Relaxed structures: Pm-3m SrMg(110) on Fd-3m LuRh2(110)

3 cells of SrMg(110) on 2 of LuRh2(110), with [1-11] along [001]; the film is strained by +2.1% and +2.1% in the plane and −1.1% along its normal. The learned potential PET-MAD placed the film on the substrate, for up to three pairs of terminations. DFT then relaxed up to 6 Å on each side of the interface, with the rest of the substrate held and the rest of the film rigid, and the same atoms of each slab alone.

The strained slab of Pm-3m SrMg(110) alone (12 Mg and 12 Sr atoms), relaxed in r2SCAN+rVV10:
24
Lattice="0 7.3894 0 -10.4503 0 0 0 0 22.4" pbc="T T F"
Sr -10.348 0.424 6.803
Sr -3.381 2.888 6.8
Sr -6.864 5.352 6.802
Mg -6.864 1.657 6.989
Mg -10.347 4.119 6.988
Mg -3.379 6.583 6.99
Mg -1.627 1.673 9.652
Mg -5.106 4.136 9.652
Mg -8.589 6.598 9.654
Sr -5.112 0.436 9.784
Sr -8.597 2.9 9.783
Sr -1.628 5.363 9.784
Sr -10.34 0.434 12.651
Mg -6.852 1.668 12.73
Sr -3.373 2.897 12.651
Mg -10.336 4.131 12.73
Sr -6.857 5.36 12.651
Mg -3.369 6.594 12.73
Mg -1.634 1.663 15.439
Mg -5.118 4.127 15.439
Mg -8.601 6.59 15.439
Sr -5.12 0.431 15.6
Sr -8.603 2.895 15.6
Sr -1.636 5.358 15.6

The interface (20 Lu, 12 Mg, 40 Rh and 12 Sr atoms), relaxed in r2SCAN+rVV10:
84
Lattice="0 7.3894 0 -10.4503 0 0 0 0 38.4" pbc="T T F"
Rh -7.833 3.095 7.686
Rh -2.608 3.095 7.686
Lu -10.446 3.509 8.722
Lu -5.221 3.509 8.722
Lu -7.836 5.571 8.838
Lu -2.611 5.571 8.838
Rh -9.137 0.925 8.924
Rh -6.529 0.929 8.921
Rh -3.912 0.925 8.924
Rh -1.304 0.929 8.921
Rh -10.449 6.382 9.957
Rh -5.224 6.382 9.957
Rh -7.832 2.73 10.185
Rh -2.607 2.73 10.185
Lu -10.448 1.824 11.405
Lu -5.223 1.824 11.405
Rh -9.15 4.605 11.395
Rh -6.523 4.606 11.394
Rh -3.925 4.605 11.395
Rh -1.298 4.606 11.394
Lu -7.837 7.381 11.406
Lu -2.611 7.381 11.406
Rh -5.225 6.486 12.634
Rh 0.001 6.486 12.634
Rh -7.837 2.784 12.735
Rh -2.612 2.784 12.735
Rh -9.144 0.924 14.003
Rh -6.531 0.924 14.003
Rh -3.919 0.924 14.003
Rh -1.306 0.924 14.003
Lu -5.225 3.695 14.003
Lu 0 3.695 14.003
Lu -7.838 5.542 14.003
Lu -2.613 5.542 14.003
Rh -7.856 2.733 15.331
Rh -2.597 2.742 15.308
Rh -5.221 6.447 15.301
Rh -0.008 6.496 15.316
Lu -7.824 0.026 16.548
Rh -9.143 4.643 16.546
Lu -5.22 1.849 16.575
Lu -0.004 1.778 16.554
Rh -6.528 4.586 16.619
Rh -3.931 4.569 16.619
Rh -1.318 4.629 16.56
Lu -2.627 7.388 16.577
Rh -2.579 2.705 17.856
Rh -7.895 2.762 17.888
Rh -5.216 6.442 17.936
Rh -0.01 6.472 18.006
Rh -6.564 0.928 19.032
Lu -0.033 3.665 18.963
Rh -3.983 0.986 19.099
Lu -2.675 5.608 19.099
Lu -7.843 5.675 19.06
Rh -1.335 0.902 19.275
Rh -9.208 0.979 19.29
Lu -5.264 3.543 19.254
Rh -2.378 3.232 20.414
Rh -8.199 3.432 20.456
Mg -0.042 2.067 21.598
Sr -10.433 5.789 21.732
Sr -7.085 1.186 21.838
Sr -3.325 0.786 21.938
Mg -6.75 4.856 22.088
Mg -3.607 4.495 22.26
Mg -8.537 3.969 24.424
Mg -5.32 2.247 24.81
Sr -1.696 3.033 24.845
Mg -1.856 6.663 24.79
Sr -8.912 0.401 25.044
Sr -5.3 5.8 25.066
Sr -3.612 0.594 27.808
Sr -7.096 3.057 27.808
Sr -0.129 5.52 27.808
Mg -0.124 1.827 27.887
Mg -3.607 4.291 27.887
Mg -7.091 6.754 27.887
Mg -5.356 1.823 30.596
Mg -8.84 4.287 30.596
Mg -1.873 6.75 30.596
Sr -8.842 0.591 30.756
Sr -1.875 3.054 30.756
Sr -5.358 5.518 30.756

The interface (20 Lu, 12 Mg, 40 Rh and 12 Sr atoms), relaxed in r2SCAN+rVV10:
84
Lattice="0 7.3894 0 -10.4503 0 0 0 0 35.84" pbc="T T F"
Rh -7.836 3.035 6.508
Rh -2.611 3.035 6.508
Rh -10.448 6.205 6.508
Rh -5.223 6.205 6.508
Lu -10.448 3.604 7.517
Lu -5.223 3.604 7.517
Lu -7.835 5.625 7.52
Lu -2.61 5.625 7.52
Rh -9.143 0.923 7.712
Rh -6.533 0.921 7.713
Rh -3.918 0.923 7.712
Rh -1.308 0.921 7.713
Rh -7.835 2.77 9.01
Rh -2.61 2.77 9.01
Rh -10.446 6.462 9.008
Rh -5.221 6.462 9.008
Lu -5.224 1.848 10.235
Lu 0.001 1.848 10.235
Lu -7.838 7.383 10.233
Lu -2.612 7.383 10.233
Rh -9.143 4.618 10.292
Rh -6.531 4.619 10.29
Rh -3.918 4.618 10.292
Rh -1.306 4.619 10.29
Rh -7.838 2.771 11.598
Rh -2.613 2.771 11.598
Rh -5.225 6.466 11.598
Rh 0 6.466 11.598
Rh -9.144 0.924 12.904
Rh -6.531 0.924 12.904
Rh -3.919 0.924 12.904
Rh -1.306 0.924 12.904
Lu -5.225 3.695 12.904
Lu 0 3.695 12.904
Lu -7.838 5.542 12.904
Lu -2.613 5.542 12.904
Rh -7.849 2.736 14.249
Rh -5.197 6.501 14.248
Rh -2.594 2.701 14.28
Rh -0.028 6.518 14.272
Lu -7.834 0.045 15.433
Lu -2.604 0.05 15.439
Lu -10.441 1.787 15.442
Lu -5.223 1.792 15.396
Rh -9.153 4.638 15.463
Rh -6.528 4.623 15.456
Rh -3.895 4.598 15.462
Rh -1.298 4.598 15.511
Rh -7.864 2.835 16.898
Rh -5.173 6.427 16.888
Rh -0.004 6.424 16.948
Rh -2.61 2.761 16.953
Lu -5.178 3.666 17.768
Lu -7.881 5.556 17.818
Rh -6.481 0.953 17.892
Lu -0.016 3.516 17.899
Lu -2.556 5.688 17.885
Rh -9.067 0.889 18.143
Rh -3.909 0.882 18.167
Rh -1.288 0.917 18.245
Mg -7.383 2.852 19.737
Mg -10.372 5.985 19.877
Sr -6.122 6.856 20.444
Mg -2.717 0.069 20.5
Sr -3.079 3.482 20.625
Sr -10.166 1.683 20.903
Sr -8.173 4.132 23.27
Mg -8.195 0.363 23.444
Mg -4.691 5.274 23.461
Sr -1.255 6.356 23.474
Sr -4.765 1.54 23.561
Mg -1.398 2.633 23.684
Sr -9.941 1.586 26.39
Sr -2.974 4.05 26.39
Sr -6.458 6.513 26.39
Mg -2.97 0.357 26.469
Mg -6.453 2.82 26.469
Mg -9.936 5.283 26.469
Mg -8.202 0.353 29.178
Mg -1.235 2.816 29.178
Mg -4.718 5.279 29.178
Sr -4.72 1.584 29.339
Sr -8.204 4.047 29.339
Sr -1.237 6.51 29.339
